Relaxed structures from a DFT study of these cases:
- the reaction C5H7O2* + H2 → Hacac + H* at a full inhibitor layer of acetylacetone (enol) (bound by Hacac + OH* → C5H7O2* + H2O; 3.6 per nm²) on amorphous Al2O3 with 7.2 OH per nm²
- H2 adsorbed on a full inhibitor layer of acetylacetone (enol) (bound by Hacac + OH* → C5H7O2* + H2O; 3.6 per nm²) on amorphous Al2O3 with 7.2 OH per nm²

They can include metastable forms and reference structures, such as a clean host or a free molecule. Learned potentials proposed many of the starting structures, and made any amorphous part.

A slab (Al36C20H38O65), relaxed in r2SCAN+rVV10 with the first 52 atoms held:
159
Lattice="10.3634 0 0 -0.0736 10.699 0 0 0 30" pbc="T T F"
H 0.559 4.656 6
H 9.607 0.713 6.199
H 5.632 10.403 6.731
O 0.467 5.129 6.829
O 9.748 10.666 6.761
H 9.216 6.821 7.071
O 5.081 10.394 7.52
H 5.85 3.325 7.611
H 1.074 0.032 7.696
O 8.667 6.339 7.703
O 9.895 2.857 7.856
O 7.309 9.059 7.923
O 7.394 1.112 8.008
O 5.21 2.731 8.013
O 2.407 3.369 8.13
Al 9.449 4.684 8.081
Al 1.776 5.05 8.104
O 2.843 6.349 8.106
Al 8.641 10.293 8.097
O 1.708 0.529 8.281
Al 1.059 2.227 8.485
Al 5.694 1.061 8.626
O 7.882 4.029 8.639
O 9.609 8.793 8.656
Al 8.473 2.212 8.85
Al 5.698 9.097 8.78
Al 8.071 7.672 8.858
O 3.776 9.044 9.201
Al 3.864 3.176 9.336
O 0.419 4.942 9.326
O 9.387 0.712 9.424
Al 3.141 7.388 9.432
O 4.031 1.361 9.509
O 6.329 7.542 9.528
Al 2.936 10.63 9.5
O 5.972 10.427 9.972
Al 6.879 4.149 10.114
O 0.801 2.328 10.245
O 5.134 4.168 10.174
Al 10.305 8.272 10.16
O 1.593 7.613 10.329
O 9.011 7.104 10.36
O 7.605 2.534 10.503
O 2.728 4.054 10.619
Al 0.226 0.58 10.739
O 4.096 6.629 10.674
Al 0.954 4.024 10.781
O 1.936 10.629 10.955
O 7.274 5.504 11.122
Al 5.875 6.843 11.183
O 9.971 9.604 11.252
Al 4.009 4.947 11.604
Al 5.906 10.122 11.65
Al 8.882 5.947 11.722
O 10.027 4.577 11.922
Al 8.033 1.827 12.087
Al 2.003 7.266 12.06
O 9.724 1.274 12.222
O 6.417 8.443 12.203
O 2.475 5.644 12.534
O 4.407 10.489 12.535
O 6.872 0.596 12.578
O 5.234 5.971 12.605
O 0.279 7.416 12.629
O 4.557 3.529 12.726
Al 2.552 10.41 12.69
Al 10.098 9.119 12.892
O 2.736 8.549 13.038
O 7.729 3.163 13.19
O 2.356 1.38 13.38
O 8.624 5.934 13.588
O 0.836 10.24 13.583
Al 6.057 3.287 13.744
Al 0.329 1.224 13.765
Al 3.539 2.566 13.819
Al 9.571 4.317 13.796
Al 7.115 8.444 13.886
O 0.379 2.983 14.029
O 8.873 8.544 14.004
Al 5.39 0.197 14.061
Al 2.291 5.317 14.258
Al 5.171 6.095 14.303
Al 10.015 7.003 14.389
O 5.102 1.878 14.481
H 1.213 3.261 14.504
O 0.587 5.502 14.545
O 2.743 3.756 14.797
O 3.517 6.552 14.801
O 6.518 7.107 14.84
O 6.701 9.947 14.759
O 6.036 4.65 14.86
Al 2.918 8.292 14.871
O 3.943 9.9 14.991
O 9.354 1.091 15.055
O 1.05 8.092 15.139
O 8.703 4.146 15.443
Al 7.548 5.569 15.368
H 0.625 8.883 15.521
Al 7.998 10.664 15.785
H 3.994 10.063 15.957
O 9.043 6.694 16.061
O 7.385 1.625 16.193
Al 8.989 2.567 16.167
O 9.495 9.716 16.477
O 0.418 2.571 16.726
O 3.206 8.32 16.699
H 6.697 1.767 16.846
H 2.842 3.363 16.939
H 1.482 10.595 16.925
H 0.886 5.542 17.047
H 1.113 7.268 17.041
O 6.786 5.667 17.114
H 2.925 5.784 17.188
C 9.48 6.543 17.286
O 7.124 10.059 17.415
H 4.631 5.975 17.458
C 0.566 6.471 17.531
C 9.912 10.092 17.638
H 2.858 1.829 17.781
C 0.991 2.856 17.832
C 2.479 2.857 17.837
C 3.647 6.262 17.838
C 3.52 7.754 17.799
C 1.01 10.205 17.827
O 3.948 10.653 17.949
O 8.518 2.917 17.996
H 1.452 9.23 18.032
C 7.293 5.994 18.224
C 8.633 6.361 18.359
H 0.789 6.42 18.594
C 7.675 10.194 18.55
H 1.313 0.162 18.664
H 2.878 3.317 18.741
C 9.055 10.361 18.697
H 3.544 5.879 18.853
C 3.712 8.511 18.948
C 0.272 3.119 19.004
C 9.244 3.08 19.029
C 3.78 9.942 18.95
H 9.065 6.399 19.348
H 5.791 5.066 19.434
C 6.425 5.952 19.442
H 5.766 6.826 19.419
H 6.216 0.36 19.723
H 6.151 9.308 19.723
H 9.476 10.6 19.663
C 6.798 10.187 19.757
H 0.814 3.307 19.921
H 3.764 7.996 19.9
H 3.981 0.959 20.249
H 7.542 3.626 20.201
C 8.518 3.165 20.34
C 3.6 10.614 20.303
H 7.018 5.991 20.354
H 2.541 10.577 20.577
H 8.349 2.146 20.702
H 7.374 10.194 20.682
H 9.09 3.702 21.095
H 4.151 10.101 21.093

A slab (Al36C20H40O65), relaxed in r2SCAN+rVV10 with the first 52 atoms held:
161
Lattice="10.3634 0 0 -0.0736 10.699 0 0 0 30" pbc="T T F"
H 0.559 4.656 6
H 9.607 0.713 6.199
H 5.632 10.403 6.731
O 0.467 5.129 6.829
O 9.748 10.666 6.761
H 9.216 6.821 7.071
O 5.081 10.394 7.52
H 5.85 3.325 7.611
H 1.074 0.032 7.696
O 8.667 6.339 7.703
O 9.895 2.857 7.856
O 7.309 9.059 7.923
O 7.394 1.112 8.008
O 5.21 2.731 8.013
O 2.407 3.369 8.13
Al 9.449 4.684 8.081
Al 1.776 5.05 8.104
O 2.843 6.349 8.106
Al 8.641 10.293 8.097
O 1.708 0.529 8.281
Al 1.059 2.227 8.485
Al 5.694 1.061 8.626
O 7.882 4.029 8.639
O 9.609 8.793 8.656
Al 8.473 2.212 8.85
Al 5.698 9.097 8.78
Al 8.071 7.672 8.858
O 3.776 9.044 9.201
Al 3.864 3.176 9.336
O 0.419 4.942 9.326
O 9.387 0.712 9.424
Al 3.141 7.388 9.432
O 4.031 1.361 9.509
O 6.329 7.542 9.528
Al 2.936 10.63 9.5
O 5.972 10.427 9.972
Al 6.879 4.149 10.114
O 0.801 2.328 10.245
O 5.134 4.168 10.174
Al 10.305 8.272 10.16
O 1.593 7.613 10.329
O 9.011 7.104 10.36
O 7.605 2.534 10.503
O 2.728 4.054 10.619
Al 0.226 0.58 10.739
O 4.096 6.629 10.674
Al 0.954 4.024 10.781
O 1.936 10.629 10.955
O 7.274 5.504 11.122
Al 5.875 6.843 11.183
O 9.971 9.604 11.252
Al 4.009 4.947 11.604
Al 5.906 10.122 11.649
Al 8.881 5.947 11.722
O 10.028 4.578 11.923
Al 8.032 1.828 12.088
Al 2.005 7.267 12.06
O 9.724 1.276 12.222
O 6.416 8.442 12.203
O 2.476 5.644 12.535
O 4.407 10.49 12.533
O 6.872 0.595 12.579
O 5.234 5.972 12.606
O 0.281 7.418 12.63
O 4.555 3.531 12.729
Al 2.553 10.412 12.69
Al 10.099 9.121 12.892
O 2.738 8.55 13.038
O 7.724 3.163 13.189
O 2.356 1.382 13.379
O 8.625 5.937 13.587
O 0.838 10.241 13.582
Al 6.055 3.288 13.747
Al 0.33 1.225 13.764
Al 3.537 2.568 13.822
Al 9.578 4.323 13.797
Al 7.117 8.444 13.885
O 0.38 2.984 14.031
O 8.874 8.546 14.003
Al 5.392 0.198 14.058
Al 2.293 5.317 14.26
Al 5.171 6.096 14.303
Al 10.016 7.005 14.388
O 5.1 1.878 14.483
H 1.213 3.262 14.508
O 0.588 5.504 14.544
O 2.743 3.758 14.803
O 3.518 6.554 14.802
O 6.519 7.107 14.84
O 6.7 9.945 14.757
O 6.035 4.651 14.863
Al 2.919 8.294 14.87
O 3.943 9.902 14.988
O 9.36 1.089 15.052
O 1.051 8.095 15.14
O 8.703 4.149 15.439
Al 7.549 5.57 15.368
H 0.626 8.885 15.523
Al 7.997 10.665 15.781
H 3.992 10.069 15.954
O 9.046 6.693 16.059
O 7.385 1.624 16.178
Al 8.982 2.567 16.159
O 9.487 9.715 16.479
O 0.405 2.578 16.733
O 3.207 8.327 16.7
H 6.696 1.771 16.831
H 1.473 10.604 16.934
H 2.824 3.371 16.963
H 0.885 5.524 17.041
H 1.123 7.25 17.032
O 6.789 5.675 17.119
H 2.931 5.792 17.19
C 9.486 6.54 17.283
O 7.115 10.068 17.414
H 4.637 5.987 17.456
C 0.572 6.457 17.524
C 9.903 10.093 17.64
H 2.834 1.837 17.804
C 0.967 2.859 17.845
C 3.654 6.271 17.84
C 3.521 7.763 17.801
C 1.001 10.201 17.831
C 2.454 2.865 17.859
O 8.497 2.925 17.985
H 1.442 9.222 18.02
O 3.938 10.666 17.951
H 5.218 2.252 18.221
C 7.297 6.011 18.226
H 5.736 2.791 18.26
C 8.64 6.367 18.358
C 7.664 10.202 18.55
H 0.798 6.406 18.587
H 1.305 0.145 18.677
C 9.045 10.366 18.697
H 2.848 3.325 18.765
H 3.554 5.887 18.855
C 3.709 8.523 18.949
C 0.241 3.113 19.014
C 9.212 3.08 19.026
C 3.774 9.953 18.952
H 9.073 6.407 19.347
C 6.428 5.993 19.444
H 5.773 6.869 19.406
H 5.788 5.11 19.452
H 6.214 0.373 19.728
H 6.136 9.32 19.72
H 9.467 10.605 19.664
C 6.789 10.194 19.758
H 0.776 3.296 19.936
H 3.763 8.008 19.901
H 7.519 3.672 20.187
H 3.999 0.965 20.255
C 8.472 3.165 20.328
C 3.6 10.625 20.305
H 7.02 6.044 20.356
H 2.538 10.608 20.574
H 8.25 2.146 20.661
H 7.366 10.193 20.681
H 9.055 3.658 21.105
H 4.138 10.102 21.097

A slab (Al36C20H40O65), relaxed in r2SCAN+rVV10 with the first 52 atoms held:
161
Lattice="10.3634 0 0 -0.0736 10.699 0 0 0 30" pbc="T T F"
H 0.559 4.656 6
H 9.607 0.713 6.199
H 5.632 10.403 6.731
O 0.467 5.129 6.829
O 9.748 10.666 6.761
H 9.216 6.821 7.071
O 5.081 10.394 7.52
H 5.85 3.325 7.611
H 1.074 0.032 7.696
O 8.667 6.339 7.703
O 9.895 2.857 7.856
O 7.309 9.059 7.923
O 7.394 1.112 8.008
O 5.21 2.731 8.013
O 2.407 3.369 8.13
Al 9.449 4.684 8.081
Al 1.776 5.05 8.104
O 2.843 6.349 8.106
Al 8.641 10.293 8.097
O 1.708 0.529 8.281
Al 1.059 2.227 8.485
Al 5.694 1.061 8.626
O 7.882 4.029 8.639
O 9.609 8.793 8.656
Al 8.473 2.212 8.85
Al 5.698 9.097 8.78
Al 8.071 7.672 8.858
O 3.776 9.044 9.201
Al 3.864 3.176 9.336
O 0.419 4.942 9.326
O 9.387 0.712 9.424
Al 3.141 7.388 9.432
O 4.031 1.361 9.509
O 6.329 7.542 9.528
Al 2.936 10.63 9.5
O 5.972 10.427 9.972
Al 6.879 4.149 10.114
O 0.801 2.328 10.245
O 5.134 4.168 10.174
Al 10.305 8.272 10.16
O 1.593 7.613 10.329
O 9.011 7.104 10.36
O 7.605 2.534 10.503
O 2.728 4.054 10.619
Al 0.226 0.58 10.739
O 4.096 6.629 10.674
Al 0.954 4.024 10.781
O 1.936 10.629 10.955
O 7.274 5.504 11.122
Al 5.875 6.843 11.183
O 9.971 9.604 11.252
Al 4.009 4.947 11.604
Al 8.88 5.95 11.721
Al 5.904 10.121 11.65
O 10.025 4.575 11.918
Al 8.029 1.83 12.088
Al 2.001 7.268 12.062
O 9.717 1.262 12.238
O 6.422 8.449 12.212
O 2.481 5.646 12.527
O 4.397 10.48 12.53
O 6.855 0.607 12.582
O 5.233 5.978 12.608
O 0.276 7.419 12.625
O 4.561 3.531 12.733
Al 2.542 10.398 12.69
Al 10.084 9.116 12.889
O 2.733 8.541 13.052
O 7.731 3.169 13.185
O 2.335 1.375 13.368
O 8.616 5.939 13.581
O 0.834 10.221 13.579
Al 0.336 1.203 13.778
Al 3.518 2.567 13.802
Al 6.061 3.267 13.769
Al 9.575 4.325 13.781
Al 7.119 8.456 13.902
Al 5.374 0.196 14.05
O 8.875 8.538 14.013
O 0.35 2.965 14.052
Al 2.294 5.314 14.246
Al 5.175 6.094 14.306
Al 10.012 7.006 14.387
O 5.057 1.867 14.48
H 1.188 3.253 14.516
O 0.589 5.505 14.498
O 2.723 3.751 14.786
O 3.516 6.55 14.809
O 6.523 7.109 14.848
O 6.682 9.958 14.764
O 6.041 4.648 14.866
Al 2.91 8.282 14.894
O 3.938 9.877 14.992
O 9.415 1.03 15.145
O 1.041 8.088 15.163
O 8.73 4.174 15.436
Al 7.563 5.574 15.352
H 0.662 8.912 15.506
Al 7.955 0.081 15.826
O 7.332 1.822 15.892
H 3.964 10.056 15.948
Al 9.031 2.582 16.117
O 9.099 6.662 16.069
H 1.233 0.307 16.208
H 1.89 0.134 16.517
H 6.619 2.012 16.507
O 0.44 2.744 16.712
O 3.149 8.338 16.747
O 9.114 9.683 16.704
H 0.91 5.156 16.861
H 1.262 6.867 16.867
H 2.848 3.32 16.992
H 3.145 5.71 17.098
O 6.848 5.668 17.111
C 9.602 6.299 17.225
C 0.691 6.099 17.372
H 4.8 6.148 17.402
O 6.743 10.583 17.379
H 0.885 8.725 17.653
C 3.781 6.262 17.78
C 3.43 7.716 17.833
O 8.51 2.633 17.945
C 0.98 2.8 17.863
C 2.462 2.899 17.921
H 2.863 1.883 18.037
C 9.31 9.595 17.971
C 7.427 5.817 18.223
C 8.802 6.041 18.321
O 3.242 10.595 18.328
H 0.974 6.019 18.42
C 0.304 9.207 18.43
C 7.099 10.398 18.585
H 0.83 10.132 18.68
H 2.783 3.477 18.789
H 3.731 5.814 18.772
C 8.362 9.924 18.931
C 9.204 2.699 19.018
C 0.226 2.763 19.045
C 3.411 8.356 19.065
C 3.224 9.759 19.241
H 5.469 0.738 19.344
H 9.287 5.912 19.278
H 0.27 8.585 19.325
H 5.92 4.865 19.398
C 6.596 5.718 19.463
H 5.978 6.619 19.535
C 6.111 10.683 19.667
H 5.551 9.765 19.864
H 0.736 2.817 19.998
H 3.525 7.742 19.95
H 8.619 9.807 19.975
H 7.376 2.823 20.12
C 8.439 2.703 20.311
H 7.214 5.647 20.356
H 6.683 0.277 20.59
C 2.972 10.244 20.662
H 3.382 0.576 20.765
H 8.598 1.753 20.829
H 1.894 10.222 20.85
H 8.793 3.496 20.972
H 3.451 9.615 21.414

A slab (Al36C20H38O65), relaxed in r2SCAN+rVV10 with the first 52 atoms held:
159
Lattice="10.3634 0 0 -0.0736 10.699 0 0 0 30" pbc="T T F"
H 0.559 4.656 6
H 9.607 0.713 6.199
H 5.632 10.403 6.731
O 0.467 5.129 6.829
O 9.748 10.666 6.761
H 9.216 6.821 7.071
O 5.081 10.394 7.52
H 5.85 3.325 7.611
H 1.074 0.032 7.696
O 8.667 6.339 7.703
O 9.895 2.857 7.856
O 7.309 9.059 7.923
O 7.394 1.112 8.008
O 5.21 2.731 8.013
O 2.407 3.369 8.13
Al 9.449 4.684 8.081
Al 1.776 5.05 8.104
O 2.843 6.349 8.106
Al 8.641 10.293 8.097
O 1.708 0.529 8.281
Al 1.059 2.227 8.485
Al 5.694 1.061 8.626
O 7.882 4.029 8.639
O 9.609 8.793 8.656
Al 8.473 2.212 8.85
Al 5.698 9.097 8.78
Al 8.071 7.672 8.858
O 3.776 9.044 9.201
Al 3.864 3.176 9.336
O 0.419 4.942 9.326
O 9.387 0.712 9.424
Al 3.141 7.388 9.432
O 4.031 1.361 9.509
O 6.329 7.542 9.528
Al 2.936 10.63 9.5
O 5.972 10.427 9.972
Al 6.879 4.149 10.114
O 0.801 2.328 10.245
O 5.134 4.168 10.174
Al 10.305 8.272 10.16
O 1.593 7.613 10.329
O 9.011 7.104 10.36
O 7.605 2.534 10.503
O 2.728 4.054 10.619
Al 0.226 0.58 10.739
O 4.096 6.629 10.674
Al 0.954 4.024 10.781
O 1.936 10.629 10.955
O 7.274 5.504 11.122
Al 5.875 6.843 11.183
O 9.971 9.604 11.252
Al 4.009 4.947 11.604
Al 8.88 5.949 11.718
Al 5.909 10.129 11.654
O 10.022 4.572 11.916
Al 8.035 1.829 12.086
Al 1.996 7.262 12.056
O 9.724 1.264 12.235
O 6.414 8.447 12.209
O 2.479 5.644 12.527
O 4.399 10.48 12.534
O 6.873 0.603 12.579
O 5.232 5.976 12.61
O 0.269 7.414 12.617
O 4.563 3.529 12.733
Al 2.543 10.401 12.692
Al 10.084 9.116 12.889
O 2.729 8.537 13.039
O 7.739 3.167 13.191
O 2.334 1.379 13.368
O 8.61 5.931 13.579
O 0.836 10.22 13.586
Al 0.335 1.203 13.779
Al 3.519 2.569 13.804
Al 6.063 3.262 13.767
Al 9.559 4.312 13.778
Al 7.108 8.45 13.896
O 8.864 8.536 13.999
Al 5.334 0.181 14.078
O 0.345 2.963 14.055
Al 2.289 5.316 14.247
Al 5.17 6.088 14.309
Al 10.002 6.996 14.372
O 5.058 1.866 14.482
H 1.185 3.255 14.511
O 0.582 5.498 14.495
O 2.721 3.753 14.785
O 3.512 6.549 14.813
O 6.656 9.946 14.767
O 6.04 4.642 14.87
O 6.518 7.103 14.851
Al 2.893 8.289 14.872
O 3.874 9.915 14.991
O 9.399 1.029 15.123
O 1.022 8.082 15.141
O 8.728 4.166 15.445
Al 7.558 5.568 15.357
H 0.627 8.889 15.506
Al 7.96 0.059 15.804
O 7.333 1.794 15.929
H 3.828 10.152 15.946
Al 9.028 2.567 16.117
O 9.094 6.662 16.055
H 6.616 1.982 16.54
O 9.156 9.66 16.636
O 0.449 2.656 16.707
O 3.103 8.329 16.701
H 1.28 6.849 16.829
H 0.895 5.151 16.865
H 2.814 3.497 16.979
O 6.848 5.672 17.127
C 9.604 6.324 17.213
H 3.14 5.811 17.322
C 0.693 6.108 17.356
O 6.821 10.517 17.405
H 4.807 6.247 17.548
H 0.862 8.539 17.711
O 3.573 0.066 17.781
H 2.911 1.967 17.826
C 0.993 2.845 17.844
C 3.476 7.87 17.83
C 2.471 2.974 17.874
C 3.799 6.414 17.938
C 9.462 9.72 17.883
H 1.121 10.248 17.864
O 8.52 2.681 17.954
C 7.436 5.857 18.23
C 0.504 9.421 18.229
C 8.809 6.096 18.319
H 0.977 6.044 18.405
C 7.263 10.452 18.593
H 2.814 3.461 18.788
C 3.412 10.119 18.84
C 3.552 8.703 18.938
C 8.579 10.098 18.885
C 9.221 2.825 19.013
C 0.242 2.919 19.026
H 3.765 6.071 18.971
H 9.296 5.992 19.277
H 0.653 9.306 19.3
H 5.786 0.922 19.446
H 5.903 4.968 19.429
C 6.622 5.785 19.485
H 6.055 6.716 19.578
C 6.392 0.055 19.707
H 5.639 9.907 19.822
H 3.667 8.254 19.917
H 8.921 10.095 19.91
H 0.754 3.067 19.967
C 3.169 0.178 20.119
H 2.09 0.365 20.141
H 3.66 1.15 20.121
H 7.41 3.04 20.134
C 8.47 2.872 20.313
H 7.254 5.678 20.364
H 6.912 0.219 20.648
H 8.587 1.915 20.828
H 8.869 3.645 20.972
H 3.362 10.32 21.017

A slab (Al36C15H32O63), relaxed in r2SCAN+rVV10 with the first 52 atoms held:
146
Lattice="10.3634 0 0 -0.0736 10.699 0 0 0 30" pbc="T T F"
H 0.559 4.656 6
H 9.607 0.713 6.199
H 5.632 10.403 6.731
O 0.467 5.129 6.829
O 9.748 10.666 6.761
H 9.216 6.821 7.071
O 5.081 10.394 7.52
H 5.85 3.325 7.611
H 1.074 0.032 7.696
O 8.667 6.339 7.703
O 9.895 2.857 7.856
O 7.309 9.059 7.923
O 7.394 1.112 8.008
O 5.21 2.731 8.013
O 2.407 3.369 8.13
Al 9.449 4.684 8.081
Al 1.776 5.05 8.104
O 2.843 6.349 8.106
Al 8.641 10.293 8.097
O 1.708 0.529 8.281
Al 1.059 2.227 8.485
Al 5.694 1.061 8.626
O 7.882 4.029 8.639
O 9.609 8.793 8.656
Al 8.473 2.212 8.85
Al 5.698 9.097 8.78
Al 8.071 7.672 8.858
O 3.776 9.044 9.201
Al 3.864 3.176 9.336
O 0.419 4.942 9.326
O 9.387 0.712 9.424
Al 3.141 7.388 9.432
O 4.031 1.361 9.509
O 6.329 7.542 9.528
Al 2.936 10.63 9.5
O 5.972 10.427 9.972
Al 6.879 4.149 10.114
O 0.801 2.328 10.245
O 5.134 4.168 10.174
Al 10.305 8.272 10.16
O 1.593 7.613 10.329
O 9.011 7.104 10.36
O 7.605 2.534 10.503
O 2.728 4.054 10.619
Al 0.226 0.58 10.739
O 4.096 6.629 10.674
Al 0.954 4.024 10.781
O 1.936 10.629 10.955
O 7.274 5.504 11.122
Al 5.875 6.843 11.183
O 9.971 9.604 11.252
Al 4.009 4.947 11.604
Al 8.891 5.931 11.669
Al 5.898 10.142 11.664
O 10.047 4.568 11.915
Al 8.025 1.825 12.089
Al 1.98 7.264 12.069
O 9.729 1.278 12.244
O 6.376 8.45 12.205
O 2.471 5.647 12.546
O 6.919 0.562 12.574
O 5.231 5.975 12.618
O 0.258 7.42 12.629
O 4.389 10.48 12.562
Al 2.528 10.396 12.709
O 4.554 3.547 12.768
Al 10.073 9.122 12.887
O 2.703 8.529 13.07
O 7.678 3.163 13.168
O 2.315 1.385 13.361
O 8.608 5.925 13.47
O 0.825 10.217 13.596
Al 0.329 1.198 13.795
Al 3.488 2.58 13.807
Al 6.047 3.242 13.819
Al 9.661 4.344 13.758
Al 7.066 8.504 13.885
O 8.815 8.559 13.951
O 0.359 2.958 14.089
Al 5.234 0.158 14.152
Al 2.264 5.341 14.277
Al 5.133 6.099 14.317
Al 9.94 7.029 14.395
O 5.005 1.861 14.506
H 1.215 3.244 14.542
O 0.552 5.536 14.522
O 2.687 3.764 14.786
O 3.49 6.563 14.846
O 6.501 7.117 14.82
O 6.589 9.96 14.816
O 6.066 4.681 14.912
Al 2.807 8.295 14.917
Al 7.652 5.62 15.018
O 3.748 9.947 15.018
O 9.401 1.023 15.163
O 0.94 8.06 15.187
O 8.73 4.22 15.349
H 0.556 8.825 15.64
Al 7.943 0.096 15.81
O 7.299 1.863 15.803
H 8.832 6.689 15.773
H 3.547 10.299 15.93
Al 8.98 2.628 16.065
H 6.61 2.047 16.449
O 9.004 9.493 16.591
O 2.969 8.316 16.739
O 0.348 2.706 16.758
H 2.633 4.051 17.012
H 5.234 6.866 17.393
O 6.979 0.083 17.451
O 3.092 0.278 17.45
H 10.229 7.377 17.593
H 3.722 6.015 17.688
H 2.7 2.487 17.753
O 8.339 2.979 17.818
C 0.787 3.364 17.756
C 3.616 8.152 17.827
H 0.928 8.752 17.823
C 9.214 9.231 17.832
C 2.263 3.483 17.871
C 4.336 6.851 18.022
C -0.018 8.311 18.148
C 3.19 10.469 18.576
C 7.322 10.535 18.627
C 8.933 3.68 18.714
C 10.298 3.93 18.719
H 2.572 3.944 18.808
C 3.625 9.13 18.807
C 8.459 9.768 18.873
H 4.646 6.708 19.056
H 0.039 8.102 19.215
H 7.252 4.804 19.36
H 6.315 1.421 19.518
H 0.364 4.507 19.526
H 3.616 1.544 19.741
C 6.585 0.39 19.753
C 3.009 0.639 19.791
H 1.962 0.956 19.773
C 8.055 4.212 19.805
H 3.977 8.862 19.795
H 5.584 10.519 19.831
H 8.741 9.547 19.892
H 7.582 3.379 20.331
H 8.605 4.822 20.518
H 3.205 0.12 20.729
H 7.116 0.343 20.703
